Relaxed structures: I4/mmm In(110) on Fm-3m TiC(100)

4 cells of In(110) on 5 of TiC(100), with [1-1-1] along [01-3]; the film is strained by +3.4% and +2.5% in the plane and −4.6% along its normal. The learned potential PET-MAD placed the film on the substrate, for up to three pairs of terminations. DFT then relaxed up to 6 Å on each side of the interface, with the rest of the substrate held and the rest of the film rigid, and the same atoms of each slab alone.

The interface (C30In20Ti30), relaxed in r2SCAN+rVV10:
80
Lattice="3.0589 6.1178 0 -6.1178 3.0589 0 0 0 35.84" pbc="T T F"
C -0.001 0 6.859
C -3.06 3.059 6.859
C -0.001 3.059 6.859
C -3.06 6.118 6.859
C -0.001 6.118 6.859
Ti -1.531 1.53 6.96
Ti -4.59 4.589 6.96
Ti -1.531 4.589 6.96
Ti 1.528 4.589 6.96
Ti -1.531 7.648 6.96
Ti -0.001 0.002 9.049
C -1.531 1.529 9.032
Ti -3.06 3.061 9.049
Ti -0.001 3.061 9.049
C -4.59 4.588 9.032
C -1.531 4.588 9.032
C 1.528 4.588 9.032
Ti -3.06 6.12 9.049
Ti -0.001 6.12 9.049
C -1.531 7.647 9.032
Ti -1.531 1.532 11.193
C -3.059 3.058 11.185
C 0 3.058 11.185
Ti -4.589 4.591 11.193
Ti -1.531 4.591 11.193
Ti 1.528 4.591 11.193
C -3.059 6.117 11.185
C 0 6.117 11.185
C 3.059 6.117 11.185
Ti -1.53 7.65 11.193
Ti -0.001 0 13.332
Ti -3.06 3.059 13.331
Ti -0.001 3.06 13.332
Ti -3.06 6.118 13.332
Ti 0 6.118 13.332
C -1.531 1.529 13.367
C -4.588 4.59 13.367
C -1.529 4.588 13.367
C 1.529 4.589 13.361
C -1.532 7.649 13.367
C 0.002 0.004 15.535
Ti -1.531 1.532 15.472
C -0.004 3.053 15.534
Ti -4.589 4.585 15.472
Ti -1.533 4.587 15.472
Ti 1.529 4.588 15.466
C -3.055 6.114 15.535
C -0.006 6.12 15.534
Ti -1.528 7.647 15.472
C -3.06 3.058 15.553
Ti -3.06 3.058 17.604
Ti 0.017 3.071 17.579
Ti -3.073 6.135 17.58
Ti 0.012 6.099 17.579
Ti 3.04 6.104 17.58
C -1.536 1.514 17.726
C -4.584 4.603 17.729
C -1.516 4.582 17.726
C 1.529 4.588 17.67
C -1.546 7.652 17.729
In -1.588 1.231 20.012
In -1.236 4.524 20.011
In -4.535 4.883 20.016
In -1.829 7.694 20.017
In 1.521 4.575 21.643
In -3.063 3.044 22.036
In -0.007 1.488 22.494
In -1.541 6.091 22.495
In -0.774 3.784 24.589
In -3.833 5.314 24.589
In 0.755 6.843 24.589
In -2.304 8.373 24.589
In -0.009 1.485 26.817
In -3.068 3.014 26.817
In 1.521 4.544 26.817
In -1.538 6.073 26.817
In -0.773 3.783 29.046
In -3.832 5.312 29.046
In 0.756 6.842 29.046
In -2.302 8.371 29.046

The strained slab of I4/mmm In(110) alone (In20), relaxed in r2SCAN+rVV10:
20
Lattice="3.0589 6.1178 0 -6.1178 3.0589 0 0 0 22.4" pbc="T T F"
In -0.883 3.786 6.693
In -3.925 5.333 6.694
In 0.665 6.863 6.694
In -2.414 8.372 6.697
In -0.086 1.492 8.766
In -3.168 3.025 8.766
In 1.418 4.554 8.767
In -1.617 6.079 8.767
In -0.786 3.766 11.212
In -3.845 5.296 11.212
In 0.744 6.825 11.212
In -2.315 8.355 11.212
In -0.02 1.467 13.44
In -3.079 2.996 13.44
In 1.51 4.526 13.44
In -1.549 6.055 13.44
In -0.784 3.765 15.669
In -3.843 5.295 15.669
In 0.745 6.824 15.669
In -2.314 8.353 15.669
